Relaxed structures from a DFT study of Al on Hf's site in a stack of amorphous HfO2 between W(110) electrodes with 6.2 more O per nm²

They can include metastable forms and reference structures, such as a clean host or a free molecule. Learned potentials proposed many of the starting structures, and made any amorphous part.

A periodic cell (AlHf51O118W80), relaxed in r2SCAN:
250
Lattice="10.3903 0 0 -0.9665 10.9352 0 -1.0394 0.0606 28.8357" pbc="T T T"
W 0.056 1.972 0.043
W 7.818 2.509 0.035
W 5.102 3.325 0.005
W 7.609 5.327 0.032
W 7.077 10.766 0.034
W 2.468 4.005 0.066
W -0.191 4.738 0.311
W 0.79 8.459 2.144
W 3.192 10.522 2.143
W 1.501 0.253 2.182
W 9.253 0.932 2.235
W 6.572 1.616 2.234
W 3.921 2.304 2.175
W 1.283 2.959 2.249
W 6.36 4.343 2.231
W 3.697 5.035 2.233
W 8.741 6.443 2.244
W 6.11 7.086 2.186
W 3.463 7.792 2.181
W 8.523 9.128 2.177
W 5.871 9.813 2.161
W 8.991 3.651 2.291
W 1.04 5.75 2.266
W 5.341 0.606 4.416
W 4.628 8.812 4.424
W 1.974 9.483 4.447
W -0.678 10.158 4.444
W 2.687 1.269 4.455
W 0.028 1.956 4.48
W 7.762 2.657 4.481
W 5.111 3.336 4.462
W 2.456 4.017 4.466
W -0.206 4.698 4.489
W 7.529 5.384 4.482
W 4.885 6.077 4.453
W 2.236 6.763 4.469
W -0.436 7.439 4.463
W 7.304 8.114 4.455
W 7.047 10.849 4.455
W 5.841 9.797 6.629
W 1.47 0.225 6.747
W 9.219 0.922 6.697
W 6.537 1.634 6.677
W 3.86 2.288 6.655
W 1.206 2.956 6.74
W 6.302 4.343 6.735
W 3.707 5.018 6.702
W 0.978 5.719 6.665
W 6.092 7.069 6.709
W 3.463 7.755 6.685
W 0.768 8.449 6.688
W 8.51 9.106 6.717
W 3.164 10.489 6.691
W 8.955 3.684 6.784
W 8.751 6.386 6.784
W 5.372 0.629 8.707
W 2.415 3.97 8.749
W 2.216 6.72 8.676
W 7.074 10.85 8.8
W 7.705 2.67 8.927
W 7.304 8.09 8.909
W 4.769 8.696 8.916
W 2.089 9.461 8.949
W -0.544 10.013 8.911
W 2.732 1.199 9.027
W -0.066 1.98 9.043
W 5.047 3.273 9.017
W 7.497 5.395 8.978
W 4.882 5.991 9.034
W -0.333 7.317 8.987
W -0.006 4.634 9.172
O 3.251 2.81 10.132
O 5.388 10.364 10.116
O 0.931 0.649 10.247
O 7.968 9.643 10.215
O 8.533 1.293 10.296
O 8.206 6.917 10.343
O 7.839 4.035 10.498
O 3.303 6.137 10.501
O 3.417 8.749 10.545
O 0.121 3.25 10.72
O 3.223 0.091 10.822
O 0.222 6.272 10.818
O 5.172 4.418 10.902
Hf 1.887 7.608 11.483
Hf 6.531 2.964 11.743
O 0.078 8.746 11.677
Hf 3.943 10.41 11.865
Hf 7.065 10.628 11.863
O 6.339 0.962 12.007
Al 3.971 5.318 12.032
Hf 0.615 10.686 12.078
Hf 9.182 7.278 12.163
O -0.457 0.284 12.452
O 5.521 9.22 12.461
Hf -0.071 2.515 12.579
O 8.26 2.612 12.844
O 2.367 9.27 12.786
O 1.812 1.669 12.891
O 2.737 6.488 12.878
O 7.973 8.906 12.875
O 3.075 4.079 13.072
O 5.276 6.008 13.18
O 5.388 3.152 13.427
O 0.142 6.628 13.521
O 7.902 6.505 13.617
O 4.252 0.446 13.685
O -0.028 4.153 13.734
Hf 6.23 7.834 13.76
Hf 3.419 2.31 14.102
O 0.325 10.008 14.121
O 7.78 0.19 14.212
Hf 1.734 5.292 14.181
O -0.377 1.528 14.539
Hf 8.748 10.265 14.529
Hf 5.448 4.765 14.802
Hf 2.267 9.883 14.771
Hf 8.058 2.269 14.875
O 7.395 4.21 14.9
Hf 9.186 5.604 14.94
O 4.601 8.75 14.935
O 7.219 8.889 15.277
O 1.991 3.331 15.377
O 3.537 5.571 15.497
O 2.432 0.826 15.679
O 4.503 3.111 15.79
O 5.888 6.669 15.813
O 2.23 8.075 15.821
Hf 5.622 10.305 15.841
O 0.681 5.653 15.9
O -1.021 7.616 15.958
O 6.684 1.443 16.15
Hf 0.673 1.91 16.282
O 9.29 3.044 16.339
O 3.573 10.49 16.421
O -1.501 10.921 16.455
Hf 3.974 7.393 16.616
O 8.294 5.586 16.855
Hf 7.518 7.527 16.937
Hf 2.903 4.289 17.179
Hf 0.707 7.409 17.158
O 0.694 9.549 17.355
Hf 5.502 2.442 17.526
O 6.258 9.29 17.451
Hf 3.015 0.114 17.648
O 0.954 3.416 17.719
O 2.633 6.291 17.687
O 4.945 4.5 17.78
Hf 9.302 4.237 18.032
O 3.516 2.116 18.092
O 7.368 3.267 18.182
O 1.122 1.005 18.261
O 0.043 5.842 18.441
Hf -1.066 10.247 18.419
O 8.751 8.247 18.503
O 5.856 0.631 18.624
O 4.145 8.458 18.566
O 6.594 6.813 18.732
O 8.495 0.112 19.033
O 1.298 7.842 19.149
O 2.534 4.335 19.279
Hf 6.226 4.867 19.366
Hf 5.801 9.794 19.422
O -0.714 2.717 19.649
O 2.34 10.689 19.568
Hf 7.793 1.933 19.739
Hf 1.513 2.618 19.69
O 8.221 5.169 19.745
O 5.697 2.816 19.813
Hf 1.344 5.84 19.977
Hf 2.802 8.583 20.108
Hf 8.172 7.183 20.179
O -0.579 9.936 20.33
Hf 4.711 1.128 20.399
O 6.725 8.599 20.837
O 4.25 9.911 20.865
O 6.913 0.639 20.98
O 3.125 2.266 20.956
O 2.885 6.669 21.03
O -0.327 6.821 21.005
O 0.861 4.132 21.151
O 5.893 5.27 21.242
O 0.869 1.473 21.58
O 7.835 2.955 21.623
O 1.834 9.22 21.842
Hf 0.14 10.288 22.057
Hf -0.55 3.031 22.196
O 7.785 6.918 22.425
O 4.884 1.136 22.476
O 4.152 8.117 22.806
Hf 6.941 1.371 22.938
Hf 2.477 2.305 22.941
Hf 7.016 4.914 22.891
Hf 6.148 8.163 22.915
Hf 3.503 10.065 22.88
Hf 3.349 6.191 23.02
Hf -0.525 6.771 22.996
O -1.223 4.815 23.06
O 2.666 0.249 23.248
O 8.965 1.308 23.215
O -0.872 8.93 23.172
O 5.743 10.161 23.338
O 3.047 4.22 23.455
O 1.441 6.74 23.501
O 5.443 6.159 23.593
O 6.332 3.211 23.689
O 0.644 2.654 23.855
O 3.662 10.168 24.909
O 0.825 0.14 25.007
O 3.062 2.083 24.988
O 6.216 8.192 25.004
O 6.79 1.18 25.114
Hf -0.74 1.414 25.127
O -0.821 7.039 25.052
O 7.276 5.305 25.166
O 3.355 6.373 25.21
O 1.116 8.986 25.192
Hf -0.953 9.176 25.284
O 7.842 10.449 25.259
Hf 1.861 10.984 25.389
O 8.703 3.156 25.482
Hf 2.826 4.031 25.649
O 0.965 4.96 25.555
O 4.844 4.337 25.726
Hf 1.44 7.021 25.718
Hf 5.782 10.143 25.654
Hf 6.526 3.144 25.762
Hf 5.479 6.339 25.817
Hf -1.152 5.077 26.153
O 0.044 6.614 27.273
O 2.773 0.146 27.394
O -0.098 0.985 27.364
O 2.415 2.972 27.443
O 7.254 4.084 27.429
O 4.722 7.612 27.36
O -0.683 9.083 27.375
O 4.547 10.384 27.422
O 5.208 2.282 27.461
O 2.078 8.231 27.465
O 6.965 9.63 27.479
O -0.317 3.763 27.641
W 1.667 1.278 28.74
W -1.305 7.44 28.737
W 6.413 7.972 28.735
W 3.692 8.776 28.727
W 1.026 9.492 28.744
W -1.694 10.282 28.732
W 4.404 0.597 28.758
W 4.047 6.022 28.816
W 1.409 6.7 28.824

A periodic cell (AlHf51O118W80), relaxed in r2SCAN:
250
Lattice="10.3903 0 0 -0.9665 10.9352 0 -1.0394 0.0606 28.8357" pbc="T T T"
W 0.159 1.986 0.048
W 7.928 2.52 0.034
W 5.208 3.332 0.009
W 7.732 5.33 0.022
W 7.176 10.772 0.031
W 2.566 4.005 0.068
W -0.065 4.756 0.343
W 3.309 10.526 2.14
W 1.62 0.261 2.19
W 9.37 0.937 2.242
W 6.694 1.618 2.229
W 4.045 2.306 2.174
W 6.486 4.344 2.229
W 3.817 5.036 2.235
W 8.861 6.452 2.247
W 6.229 7.089 2.184
W 3.579 7.795 2.181
W 0.908 8.471 2.152
W 8.637 9.137 2.182
W 5.988 9.816 2.161
W 1.405 2.963 2.26
W 9.118 3.653 2.298
W 1.17 5.759 2.286
W 5.483 0.6 4.42
W 4.757 8.815 4.424
W 2.103 9.487 4.446
W 2.827 1.273 4.454
W 0.176 1.963 4.506
W 7.911 2.651 4.483
W 5.244 3.341 4.455
W 2.594 4.021 4.47
W -0.069 4.701 4.494
W 7.662 5.388 4.475
W 5.014 6.083 4.453
W 2.366 6.764 4.476
W -0.313 7.439 4.476
W 7.431 8.126 4.455
W -0.544 10.165 4.459
W 7.187 10.849 4.459
W 6.722 1.613 6.641
W 9.389 0.915 6.746
W 4.031 2.303 6.651
W 6.473 4.342 6.702
W 3.829 5.015 6.728
W 1.133 5.714 6.71
W 6.225 7.077 6.695
W 3.574 7.77 6.688
W 0.914 8.47 6.683
W 8.629 9.113 6.72
W 5.985 9.78 6.66
W 3.312 10.485 6.685
W 1.628 0.232 6.761
W 1.391 2.994 6.753
W 9.134 3.686 6.778
W 8.884 6.392 6.759
W 5.554 0.581 8.698
W 2.336 6.721 8.734
W 7.981 2.573 8.904
W 5.375 3.195 8.875
W 4.994 6.019 8.931
W -0.215 7.337 8.886
W -0.481 10.041 8.929
W 7.165 10.82 8.853
W 3.056 1.324 8.993
W 0.378 2.005 9.013
W 2.614 4.041 8.954
W 7.599 5.356 9.046
W 7.401 8.032 8.986
W 4.811 8.655 8.95
W 2.132 9.553 8.972
W -0.023 4.638 9.225
O 3.697 2.907 10.191
O 5.939 4.709 10.235
O 5.402 10.321 10.195
O 3.473 5.579 10.342
O 7.913 9.577 10.303
O 0.603 0.521 10.388
O 8.358 3.972 10.397
O 8.324 1.259 10.497
O 3.356 8.684 10.541
O 7.762 6.778 10.608
O 0.431 3.214 10.734
O 3.061 0.151 10.804
O -0.007 6.36 10.805
Hf 1.616 7.67 11.421
Hf 6.689 2.975 11.552
O -0.113 8.722 11.808
Hf 3.815 10.479 11.806
Hf 6.922 10.643 11.906
O 6.136 1.085 12.03
Hf 0.47 10.644 12.079
Al 3.886 5.224 12.152
Hf 8.937 7.256 12.19
Hf -0.165 2.459 12.51
O 9.801 0.245 12.568
O 2.445 6.324 12.623
O 5.346 9.328 12.55
O 5.394 3.916 12.742
O 2.25 9.29 12.748
O 1.677 1.631 12.9
O 8.189 2.611 12.867
O 7.807 8.896 12.922
O 2.999 4.024 13.236
O 4.958 6.294 13.195
O -0.078 6.558 13.552
O 4.119 0.467 13.689
O -0.09 4.079 13.715
O 7.687 6.471 13.698
Hf 6.064 7.903 13.788
O 7.667 0.205 14.233
Hf 3.149 2.209 14.219
Hf 1.565 5.272 14.166
O 0.229 9.974 14.175
O -0.449 1.529 14.579
Hf 8.653 10.257 14.558
Hf 5.357 4.825 14.657
Hf 2.179 9.853 14.749
Hf 8.005 2.245 14.896
O 7.242 4.137 14.897
Hf 9.039 5.568 14.951
O 4.458 8.774 15.005
O 7.095 8.922 15.324
O 4.624 3.042 15.494
O 1.874 3.321 15.491
O 3.412 5.555 15.508
O 2.286 0.831 15.668
O 5.759 6.67 15.806
O 2.102 8.057 15.809
O 0.551 5.648 15.908
Hf 5.528 10.324 15.892
O -1.148 7.623 15.967
O 6.673 1.426 16.206
O 9.198 3.102 16.342
Hf 0.525 1.916 16.354
O 3.466 10.564 16.407
O 8.773 10.953 16.499
Hf 3.851 7.366 16.598
O 8.162 5.588 16.86
Hf 7.395 7.537 16.939
Hf 2.75 4.326 17.216
Hf 0.57 7.43 17.155
O 0.592 9.572 17.351
Hf 5.414 2.461 17.45
O 6.182 9.312 17.496
Hf 2.915 0.137 17.636
O 4.822 4.477 17.709
O 2.482 6.301 17.722
O 0.807 3.444 17.794
O 3.417 2.165 17.928
Hf 9.181 4.27 18.06
O 7.257 3.293 18.177
O 1.029 1.018 18.299
Hf -1.157 10.246 18.448
O -0.097 5.883 18.46
O 8.657 8.252 18.502
O 4.031 8.457 18.524
O 5.781 0.665 18.62
O 6.487 6.818 18.735
O 8.416 0.133 19.063
O 1.183 7.877 19.149
O 2.464 4.338 19.297
Hf 6.092 4.88 19.344
Hf 5.735 9.818 19.442
O 2.275 10.726 19.548
Hf 7.675 1.953 19.733
Hf 1.4 2.636 19.724
O -0.832 2.728 19.701
O 5.581 2.836 19.799
O 8.092 5.164 19.767
Hf 1.268 5.871 19.955
Hf 2.714 8.606 20.076
Hf 8.1 7.177 20.18
Hf 4.643 1.14 20.407
O -0.664 9.932 20.355
O 6.662 8.605 20.834
O 3.051 2.272 20.935
O 4.172 9.908 20.859
O 6.822 0.65 20.979
O 2.812 6.696 21.005
O -0.398 6.82 21.011
O 0.775 4.153 21.138
O 5.773 5.263 21.23
O 0.802 1.477 21.57
O 7.724 2.969 21.63
O 1.766 9.227 21.833
Hf 0.073 10.284 22.077
Hf -0.64 3.031 22.168
O 7.721 6.907 22.406
O 4.817 1.144 22.479
O 4.098 8.117 22.814
Hf 6.871 1.378 22.946
Hf 2.416 2.306 22.932
Hf 6.948 4.899 22.854
Hf 6.097 8.163 22.908
Hf 3.443 10.062 22.879
O 9.097 4.807 23.029
Hf 3.303 6.188 22.992
Hf -0.582 6.756 23.006
O 2.615 0.252 23.237
O 8.904 1.313 23.189
O -0.922 8.908 23.19
O 5.692 10.164 23.329
O 3.012 4.216 23.436
O 1.395 6.727 23.486
O 5.399 6.159 23.583
O 6.266 3.215 23.701
O 0.585 2.652 23.827
O 3.628 10.192 24.907
O 0.789 0.128 24.978
O 3 2.086 24.975
O 6.205 8.195 24.987
O 6.784 1.186 25.109
Hf -0.768 1.421 25.089
O -0.849 7.025 25.072
O 7.244 5.3 25.15
O 3.334 6.366 25.19
O 1.093 8.982 25.185
O 7.823 10.453 25.24
Hf -0.98 9.164 25.303
Hf 1.822 10.987 25.388
O 8.7 3.161 25.47
Hf 2.806 4.038 25.633
O 0.951 4.955 25.551
Hf 5.781 10.145 25.639
O 4.82 4.337 25.748
Hf 1.427 7.017 25.706
Hf 6.519 3.153 25.763
Hf 5.473 6.332 25.792
Hf -1.182 5.071 26.2
O 0.092 6.612 27.288
O 2.859 0.146 27.391
O -0.007 0.99 27.369
O 2.512 2.977 27.449
O 7.324 4.092 27.394
O 4.799 7.602 27.364
O 2.156 8.212 27.448
O -0.604 9.092 27.381
O 4.626 10.383 27.42
O 5.303 2.292 27.46
O 7.047 9.624 27.473
O -0.253 3.763 27.645
W 1.759 1.283 28.74
W 6.52 7.98 28.735
W 3.775 8.779 28.721
W 1.125 9.481 28.744
W -1.605 10.297 28.734
W 4.491 0.591 28.763
W 4.164 6.029 28.832
W 1.503 6.698 28.826
W -1.209 7.457 28.754

A periodic cell (AlHf51O118W80), relaxed in r2SCAN:
250
Lattice="10.3903 0 0 -0.9665 10.9352 0 -1.0394 0.0606 28.8357" pbc="T T T"
W 7.821 2.569 0.031
W 5.108 3.372 0.014
W 7.624 5.37 0.016
W 2.443 6.689 0.018
W 0.057 2.033 0.065
W 2.473 4.058 0.08
W 7.072 10.819 0.051
W -0.174 4.803 0.349
W 1.505 0.309 2.203
W 9.254 0.992 2.247
W 6.578 1.673 2.246
W 3.925 2.357 2.189
W 6.369 4.394 2.236
W 3.706 5.087 2.248
W 6.119 7.137 2.194
W 3.472 7.845 2.2
W 0.796 8.516 2.171
W 8.527 9.185 2.192
W 5.879 9.869 2.179
W 3.197 10.577 2.157
W 1.29 3.016 2.272
W 8.998 3.708 2.304
W 1.056 5.809 2.293
W 8.748 6.497 2.258
W 5.356 0.671 4.435
W 4.644 8.873 4.429
W 2.709 1.328 4.468
W 0.047 2.022 4.5
W 7.78 2.714 4.493
W 5.124 3.399 4.476
W 2.471 4.078 4.482
W -0.198 4.762 4.503
W 7.546 5.446 4.491
W 4.904 6.135 4.464
W 2.247 6.82 4.49
W -0.422 7.498 4.484
W 7.322 8.171 4.468
W 1.991 9.545 4.462
W -0.669 10.225 4.455
W 7.065 10.906 4.467
W 5.862 9.847 6.638
W 9.238 0.975 6.713
W 6.561 1.678 6.683
W 3.868 2.364 6.691
W 1.229 3.016 6.746
W 6.328 4.396 6.731
W 3.721 5.076 6.719
W 0.993 5.777 6.703
W 6.112 7.129 6.716
W 3.491 7.829 6.684
W 0.769 8.528 6.694
W 8.525 9.161 6.729
W 3.182 10.555 6.707
W 1.498 0.296 6.754
W 8.979 3.745 6.782
W 8.77 6.448 6.825
W 2.212 6.833 8.643
W 5.38 0.68 8.716
W 2.454 4.067 8.839
W 7.081 10.872 8.797
W 7.749 2.732 8.942
W 7.332 8.144 8.942
W 4.786 8.719 8.944
W -0.52 10.129 8.88
W 0.021 2.04 9.032
W 5.184 3.284 8.976
W 7.54 5.461 8.99
W 4.95 6.019 9.003
W 2.129 9.544 8.967
W 2.78 1.315 9.083
W -0.229 7.445 9.138
W -0.012 4.676 9.185
O 5.37 10.438 10.137
O 3.088 5.694 10.161
O 7.969 9.703 10.227
O 0.999 0.714 10.251
O 8.552 1.32 10.256
O 3.307 2.996 10.341
O 8.22 6.934 10.394
O 7.937 4.1 10.519
O 3.468 8.632 10.565
O 0.152 3.223 10.726
O 5.278 4.549 10.729
O 0.215 6.071 10.767
O 2.322 10.951 10.755
O 0.097 8.555 11.33
Hf 1.987 7.334 11.536
Hf 6.587 3.076 11.715
Al 3.657 4.422 11.686
Hf 4.001 10.362 11.883
Hf 0.614 10.48 11.935
Hf 7.113 10.814 11.877
O 6.28 1.087 12.028
Hf 9.284 7.178 12.177
O -0.359 0.237 12.406
O 5.656 9.294 12.404
Hf 0.231 2.52 12.599
O 3.053 5.974 12.582
O 8.376 2.438 12.727
O 2.403 9.157 12.725
O 2.264 3.641 12.767
O 1.933 1.272 12.922
O 8.113 8.851 12.855
O 4.806 3.487 12.989
O 0.653 6.776 13.206
O 5.649 6.133 13.269
O 4.368 0.359 13.738
O -0.153 4.199 13.709
Hf 6.37 7.897 13.716
O 8.199 6.503 13.767
Hf 1.756 5.206 14.026
O 0.335 9.76 14.025
O 7.869 0.126 14.121
Hf 3.384 2.217 14.055
O -0.263 1.477 14.494
Hf 8.836 10.211 14.478
O 7.298 4.037 14.694
Hf 5.415 4.896 14.75
Hf 2.278 9.812 14.7
Hf 8.157 2.197 14.758
O 4.721 8.782 14.813
Hf 9.171 5.386 15.085
O 3.466 5.234 15.214
O 7.34 8.867 15.338
O 2.01 3.155 15.351
O 4.682 2.871 15.57
O 2.437 0.645 15.682
O 0.748 5.59 15.796
O 2.312 8.065 15.765
Hf 5.715 10.267 15.771
O 5.776 6.664 15.944
O 6.81 1.345 16.089
O -0.976 7.436 16.125
O 9.35 3.129 16.185
Hf 0.709 1.811 16.286
O -1.47 10.883 16.432
O 3.617 10.227 16.501
O 8.138 5.427 16.846
Hf 4.121 7.772 16.765
Hf 7.515 7.426 16.992
Hf 2.876 4.319 17.109
Hf 0.834 7.313 17.093
Hf 5.495 2.338 17.361
O 6.04 9.106 17.397
O 0.663 9.423 17.407
O 2.882 6.319 17.466
O 0.986 3.339 17.669
O 4.929 4.338 17.653
Hf 2.041 10.928 17.661
O 3.551 2.004 18.035
Hf 9.323 4.133 18.017
O 7.332 3.136 18.113
O 1.136 0.922 18.252
O 0.12 5.738 18.337
Hf -1.085 10.138 18.43
O 5.865 0.629 18.641
O 8.527 8.213 18.646
O 6.474 6.705 18.7
O 4.105 8.497 18.738
O 7.476 10.938 18.963
O 1.371 7.71 19.126
O 2.457 4.374 19.226
Hf 6.263 4.73 19.226
Hf 5.744 9.755 19.447
O -0.725 2.597 19.459
Hf 1.478 2.59 19.647
O 8.265 5.064 19.559
O 2.295 10.648 19.591
Hf 7.78 1.847 19.701
O 5.71 2.834 19.925
Hf 1.217 5.802 20.035
Hf 2.727 8.557 20.241
Hf 7.911 7.002 20.297
O -0.548 9.988 20.329
Hf 4.678 1.137 20.374
O 3.076 2.267 20.927
O 6.57 8.538 20.88
O 4.185 9.946 20.903
O 6.937 0.566 20.983
O -0.474 6.768 21
O 0.752 4.064 21.106
O 6.319 5.499 21.099
O 2.777 6.607 21.102
O 0.818 1.503 21.615
O 7.91 2.857 21.573
O 1.757 9.233 21.908
Hf 0.084 10.347 22.088
Hf -0.57 3.027 22.304
O 4.868 1.18 22.459
O 7.755 7.026 22.572
O 4.054 8.156 22.802
Hf 6.947 1.372 22.91
Hf 2.46 2.332 22.944
Hf 3.463 10.125 22.909
Hf 7.016 4.992 22.969
Hf -0.575 6.854 23.017
Hf 6.057 8.19 22.951
O 9.126 4.864 23.068
Hf 3.266 6.232 23.087
O -0.897 8.981 23.204
O 2.633 0.289 23.259
O 8.957 1.301 23.285
O 2.99 4.251 23.447
O 5.693 10.183 23.363
O 5.37 6.17 23.53
O 6.353 3.236 23.638
O 1.373 6.789 23.553
O 0.645 2.681 23.921
O 3.622 10.216 24.934
O 0.788 0.172 25.022
O 3.054 2.113 24.989
O 6.106 8.208 25.039
O 6.759 1.209 25.107
O -0.867 7.074 25.085
Hf -0.783 1.432 25.215
O 7.223 5.361 25.158
O 1.084 9.021 25.228
O 3.311 6.401 25.25
Hf -0.982 9.207 25.322
O 7.803 10.464 25.3
Hf 2.786 0.087 25.417
O 8.671 3.205 25.465
O 0.925 4.995 25.588
Hf 6.484 3.165 25.742
Hf 2.778 4.053 25.669
O 4.805 4.354 25.691
Hf 5.742 10.177 25.683
Hf 1.391 7.055 25.764
Hf 5.424 6.358 25.873
Hf -1.211 5.114 26.2
O 0.013 6.661 27.31
O 2.765 0.194 27.415
O -0.11 1.039 27.375
O 7.222 4.119 27.386
O 4.697 7.657 27.392
O -0.695 9.136 27.405
O 4.533 10.43 27.443
O 5.203 2.324 27.463
O 2.4 3.004 27.454
O 2.063 8.274 27.492
O 6.946 9.668 27.502
O -0.341 3.809 27.661
W 4.401 0.648 28.779
W 1.672 1.339 28.761
W 4.05 6.066 28.824
W -1.313 7.505 28.771
W 6.405 8.016 28.753
W 3.68 8.827 28.752
W 1.023 9.543 28.773
W -1.698 10.338 28.763

A periodic cell (AlHf51O118W80), relaxed in r2SCAN:
250
Lattice="10.3903 0 0 -0.9665 10.9352 0 -1.0394 0.0606 28.8357" pbc="T T T"
W 7.833 2.554 0.031
W 5.117 3.359 0.012
W 7.633 5.358 0.016
W 2.453 6.673 0.009
W 7.082 10.804 0.044
W 0.068 2.019 0.057
W 2.48 4.045 0.076
W -0.162 4.789 0.344
W 1.518 0.292 2.194
W 9.269 0.975 2.244
W 6.593 1.655 2.239
W 3.939 2.341 2.183
W 6.383 4.38 2.234
W 3.719 5.072 2.243
W 6.132 7.122 2.191
W 3.482 7.829 2.194
W 0.81 8.499 2.165
W 8.539 9.17 2.188
W 5.889 9.851 2.171
W 3.209 10.561 2.156
W 1.303 2.999 2.265
W 9.011 3.692 2.3
W 1.066 5.791 2.291
W 8.762 6.483 2.255
W 5.369 0.648 4.426
W 4.654 8.853 4.43
W 2.716 1.307 4.464
W 0.058 1.998 4.49
W 7.793 2.697 4.488
W 5.141 3.377 4.467
W 2.486 4.056 4.476
W -0.179 4.74 4.505
W 7.559 5.424 4.485
W 4.915 6.117 4.461
W 2.266 6.801 4.487
W -0.406 7.479 4.477
W 7.336 8.152 4.463
W 2.003 9.522 4.459
W -0.652 10.202 4.453
W 7.076 10.889 4.461
W 5.873 9.836 6.626
W 1.509 0.262 6.749
W 9.255 0.96 6.706
W 6.576 1.664 6.68
W 3.894 2.335 6.657
W 6.347 4.382 6.732
W 3.747 5.057 6.713
W 1.017 5.755 6.688
W 6.132 7.112 6.709
W 3.503 7.801 6.699
W 0.798 8.487 6.702
W 8.541 9.144 6.721
W 3.193 10.526 6.705
W 1.248 3.002 6.755
W 8.996 3.722 6.786
W 8.794 6.425 6.803
W 5.402 0.648 8.7
W 2.258 6.766 8.677
W 2.484 4.008 8.787
W 7.101 10.851 8.798
W 7.754 2.71 8.942
W 7.353 8.137 8.925
W 4.81 8.739 8.939
W -0.508 10.065 8.9
W 2.78 1.259 9.024
W 0.004 2.014 9.038
W 5.15 3.289 8.981
W 7.576 5.43 8.977
W 4.968 6.046 9.012
W -0.281 7.351 9.034
W 2.13 9.495 9.008
W 0.054 4.658 9.226
O 5.405 10.452 10.134
O 1.011 0.701 10.226
O 8.581 1.301 10.241
O 3.372 2.863 10.154
O 8.004 9.698 10.229
O 8.247 6.937 10.349
O 3.391 6.065 10.431
O 7.95 4.077 10.524
O 3.502 8.695 10.566
O 3.32 0.032 10.711
O 0.17 3.206 10.734
O 5.371 4.604 10.723
O 0.234 6.143 10.801
Hf 1.994 7.468 11.483
Hf 6.59 3.096 11.729
O 0.176 8.496 11.715
Hf 3.994 10.423 11.905
Hf 0.622 10.468 11.903
Hf 7.121 10.876 11.908
O 6.236 1.134 12.014
Al 4.198 5.254 11.988
Hf 9.182 7.179 12.192
O -0.332 0.22 12.394
O 5.635 9.34 12.412
Hf 0.254 2.456 12.624
O 8.367 2.327 12.674
O 2.438 9.211 12.735
O 2.758 6.12 12.77
O 1.989 1.206 12.919
O 2.057 3.567 12.926
O 8.056 8.862 12.868
O 4.755 3.669 13.013
O 5.327 6.149 13.15
O 0.123 6.46 13.544
O 7.889 6.482 13.677
Hf 6.273 7.905 13.701
O 4.388 0.414 13.763
O -0.338 3.979 13.892
Hf 3.339 2.279 14.035
O 7.873 0.142 14.125
Hf 1.623 5.101 14.136
O 0.346 9.765 14.081
O -0.232 1.405 14.51
Hf 8.846 10.169 14.497
O 7.267 4.022 14.644
Hf 2.281 9.86 14.712
Hf 8.193 2.206 14.751
Hf 5.368 4.845 14.821
O 4.657 8.814 14.809
Hf 9.13 5.498 14.93
O 3.413 5.203 15.224
O 7.265 8.858 15.303
O 4.73 2.883 15.509
O 2.011 3.134 15.455
O 2.43 0.638 15.72
O 2.264 8.092 15.781
Hf 5.697 10.293 15.758
O 0.68 5.505 15.936
O 5.741 6.689 15.858
O 6.808 1.358 16.083
O -0.998 7.517 16.082
Hf 0.67 1.781 16.338
O 9.28 2.91 16.336
O 3.608 10.229 16.53
O -1.488 10.814 16.455
O 8.158 5.457 16.764
Hf 4.081 7.811 16.759
Hf 7.493 7.446 16.955
Hf 2.799 4.347 17.148
Hf 0.797 7.324 17.111
Hf 5.48 2.346 17.338
O 6.034 9.138 17.391
O 2.86 6.355 17.47
O 0.649 9.431 17.463
O 4.906 4.358 17.584
O 0.94 3.343 17.716
Hf 2.025 10.934 17.678
O 3.54 2.017 18.022
Hf 9.298 4.175 17.968
O 7.288 3.176 18.111
O 1.102 0.925 18.294
O 0.084 5.771 18.389
Hf -1.109 10.132 18.447
O 5.853 0.658 18.643
O 6.434 6.718 18.646
O 8.501 8.208 18.628
O 4.088 8.531 18.733
O 8.432 0.045 18.984
O 1.36 7.719 19.147
O 2.437 4.395 19.244
Hf 6.212 4.755 19.198
Hf 5.733 9.788 19.439
O -0.759 2.671 19.548
O 8.214 5.087 19.521
O 2.279 10.673 19.617
Hf 7.751 1.894 19.701
Hf 1.438 2.604 19.67
O 5.67 2.869 19.92
Hf 1.194 5.82 20.063
Hf 2.724 8.567 20.246
Hf 7.887 7.007 20.276
Hf 4.658 1.162 20.375
O -0.583 9.946 20.353
O 3.055 2.288 20.93
O 6.553 8.548 20.864
O 4.182 9.962 20.905
O 6.913 0.612 20.983
O -0.508 6.766 21.003
O 6.288 5.53 21.074
O 2.779 6.619 21.103
O 0.784 4.082 21.169
O 0.794 1.495 21.601
O 7.835 2.927 21.602
O 1.747 9.234 21.914
Hf 0.067 10.341 22.091
Hf -0.606 3.031 22.263
O 4.846 1.192 22.459
O 7.731 7.019 22.564
O 4.039 8.162 22.806
Hf 6.909 1.395 22.914
Hf 2.422 2.347 22.934
Hf 6.998 4.971 22.928
Hf 6.042 8.193 22.933
Hf 3.449 10.134 22.902
Hf -0.604 6.848 23.019
O 9.104 4.86 23.066
Hf 3.252 6.234 23.082
O 2.62 0.302 23.248
O -0.916 8.974 23.209
O 8.926 1.308 23.254
O 5.678 10.191 23.357
O 2.977 4.256 23.457
O 5.356 6.164 23.522
O 1.352 6.786 23.545
O 6.301 3.249 23.657
O 0.602 2.679 23.896
O 3.609 10.231 24.93
O 0.77 0.17 25.001
O 3.014 2.12 24.985
O 6.1 8.211 25.024
O 6.754 1.216 25.107
O -0.882 7.071 25.09
Hf -0.799 1.438 25.174
O 7.21 5.351 25.154
O 3.299 6.407 25.245
O 1.071 9.023 25.224
Hf -0.997 9.207 25.317
O 7.791 10.467 25.285
Hf 2.768 0.093 25.404
O 8.659 3.201 25.463
O 0.913 4.992 25.579
Hf 6.474 3.172 25.744
Hf 2.765 4.056 25.663
O 4.788 4.359 25.712
Hf 5.736 10.179 25.666
Hf 5.422 6.358 25.847
Hf 1.378 7.055 25.75
Hf -1.22 5.107 26.194
O 0.015 6.648 27.307
O 2.775 0.182 27.405
O -0.102 1.025 27.368
O 7.237 4.113 27.39
O 4.707 7.64 27.389
O -0.683 9.124 27.401
O 4.543 10.416 27.437
O 5.211 2.316 27.461
O 2.412 2.997 27.455
O 2.07 8.257 27.481
O 6.957 9.655 27.494
O -0.335 3.797 27.654
W 6.419 8.003 28.746
W 3.687 8.812 28.744
W 4.408 0.632 28.771
W 1.678 1.321 28.753
W 4.063 6.054 28.828
W -1.302 7.491 28.769
W 1.033 9.53 28.762
W -1.688 10.327 28.753
